Relaxed structures: GaAs0.125Sb0.875/Al0.25Ga0.75As0.3125Sb0.6875 on InAs0.09375P0.90625(001)

Each layer is strained to the substrate's lattice, and an alloy is one quasirandom cell.

Bulk GaAs0.125Sb0.875, strained in its (001) plane (GaAs0.125Sb0.875), relaxed in r2SCAN+rVV10:
{"group": "C2", "cell": {"a": 11.808, "b": 11.808, "c": 12.366, "beta": 90.0}, "sites": [["As", "4c", 0.1224, 0.1252, 0.1226], ["Ga", "2a", 0, 0.2399, 0], ["Ga", "2a", 0, 0.7499, 0], ["Ga", "2b", 0, 0.25, 0.5], ["Ga", "2b", 0, 0.7518, 0.5], ["Ga", "4c", 0.0006, 0.4991, 0.2482], ["Ga", "4c", 0.0055, 0.0056, 0.2429], ["Ga", "4c", 0.2432, 0.245, 0.2412], ["Ga", "4c", 0.2438, 0.0055, 0.0069], ["Ga", "4c", 0.2492, 0.999, 0.502], ["Ga", "4c", 0.2499, 0.7501, 0.2503], ["Sb", "4c", 0.1229, 0.1247, 0.6271], ["Sb", "4c", 0.1247, 0.8773, 0.3729], ["Sb", "4c", 0.125, 0.3728, 0.3727], ["Sb", "4c", 0.1253, 0.8768, 0.8772], ["Sb", "4c", 0.1253, 0.3733, 0.8768], ["Sb", "4c", 0.1272, 0.6252, 0.6271], ["Sb", "4c", 0.1273, 0.6246, 0.1229]]}

Bulk Al0.25Ga0.75As0.3125Sb0.6875, strained in its (001) plane (4 Al, 5 As, 12 Ga and 11 Sb atoms), relaxed in r2SCAN+rVV10:
32
Lattice="8.3495 0 0 0 8.3495 0 0 0 12.0869" pbc="T T T"
Ga 4.159 4.182 0.581
Ga 0.02 4.279 0.643
Al 8.25 8.247 0.743
Ga 4.232 8.338 0.677
Sb 2.103 4.196 2.197
Sb 6.25 4.188 2.179
Sb 2.092 8.331 2.205
As 6.235 8.332 2.163
Al 6.265 1.959 3.652
Ga 2.088 2.089 3.741
Al 6.252 6.386 3.674
Ga 2.107 6.263 3.769
Sb 4.181 2.049 5.294
Sb 8.349 2.048 5.299
Sb 0.002 6.299 5.301
Sb 4.184 6.301 5.295
Ga 4.188 4.19 6.794
Ga 8.344 4.173 6.827
Ga 0.112 8.348 6.942
Ga 4.076 8.332 6.916
Sb 2.111 4.185 8.378
Sb 6.245 4.194 8.378
As 2.112 8.332 8.406
Sb 6.253 8.337 8.38
Ga 2.18 1.988 9.842
Al 6.149 2.089 9.92
Ga 2.098 6.355 9.912
Ga 6.259 6.269 9.965
Sb 0.012 2.066 11.331
As 4.157 2.055 11.342
As 0.002 6.298 11.319
As 4.177 6.291 11.327

A superlattice of the two layers (7 Al, 10 As, 41 Ga and 38 Sb atoms), relaxed in r2SCAN:
96
Lattice="8.3495 0 0 0 8.3495 0 0 0 36.6833" pbc="T T T"
Ga 8.325 4.141 0.782
Ga 4.206 4.157 0.755
Ga 0.107 0.034 0.915
Ga 4.079 0.021 0.895
Sb 2.107 4.153 2.301
As 2.108 0.035 2.375
Sb 6.252 0.032 2.367
Sb 6.247 4.14 2.363
Ga 2.096 6.344 3.765
Ga 2.171 2.022 3.87
Ga 6.263 6.263 3.862
Ga 6.164 2.083 3.975
Sb 0.016 2.078 5.398
As 4.147 2.072 5.391
Sb 0.026 6.273 5.375
Sb 4.156 6.271 5.377
Ga 4.16 4.081 6.85
Ga 4.171 0.088 6.866
Ga 0.014 4.178 6.939
Ga 0.003 8.346 6.95
Sb 2.106 0.01 8.472
Sb 6.244 0.015 8.471
Sb 2.109 4.162 8.472
Sb 6.244 4.159 8.476
Ga 2.088 2.087 10.034
Ga 2.104 6.261 10.023
Ga 6.25 6.276 10.045
Ga 6.266 2.073 10.069
Sb 0.025 2.069 11.612
Sb 4.155 2.07 11.608
Sb 0.021 6.276 11.616
Sb 4.159 6.281 11.613
Ga 4.161 4.175 13.13
Ga 0.104 0.014 13.232
Ga 4.085 0.002 13.21
Ga 0.017 4.157 13.161
As 2.111 0.02 14.695
Sb 6.253 0.015 14.684
Sb 6.244 4.148 14.682
Sb 2.109 4.164 14.73
Ga 2.179 1.978 16.23
Ga 6.265 6.256 16.192
Ga 2.094 6.382 16.153
Ga 6.165 2.08 16.278
As 4.175 2.039 17.731
Sb 8.348 2.053 17.724
Sb 0.003 6.303 17.737
Sb 4.179 6.285 17.733
Ga 4.164 4.064 19.151
Ga 0.017 4.169 19.234
Ga 4.242 0.084 19.258
Al 8.23 0.014 19.365
Sb 2.098 0.027 20.787
As 6.219 0.031 20.774
Sb 2.11 4.146 20.773
Sb 6.245 4.155 20.765
Al 6.246 6.386 22.227
Al 6.255 1.973 22.288
Ga 2.105 6.259 22.3
Ga 2.092 2.09 22.37
Sb 0.004 6.301 23.85
Sb 4.176 6.304 23.85
Sb 4.177 2.055 23.918
Sb 8.347 2.051 23.906
Ga 4.185 4.212 25.384
Ga 8.34 4.19 25.403
Ga 0.112 8.337 25.517
Ga 4.072 8.319 25.502
Sb 2.104 4.194 26.957
Sb 6.246 4.202 26.961
As 2.107 8.325 26.988
Sb 6.253 8.329 26.959
Ga 2.176 1.99 28.418
Al 6.149 2.087 28.494
Ga 6.258 6.27 28.549
Ga 2.095 6.352 28.495
Sb 0.011 2.069 29.911
As 4.156 2.056 29.916
As 0.001 6.3 29.898
As 4.174 6.289 29.901
Ga 4.158 4.186 31.244
Ga 0.017 4.287 31.309
Ga 4.227 8.332 31.334
Al 8.253 8.244 31.403
Sb 6.248 4.194 32.841
As 6.234 8.319 32.812
Sb 2.102 4.208 32.86
Sb 2.092 8.318 32.869
Al 6.263 1.951 34.281
Al 6.25 6.389 34.343
Ga 2.088 2.089 34.379
Ga 2.109 6.263 34.458
Sb 4.186 2.044 35.914
Sb 8.342 2.042 35.917
Sb 4.194 6.307 35.985
Sb 8.342 6.303 35.983
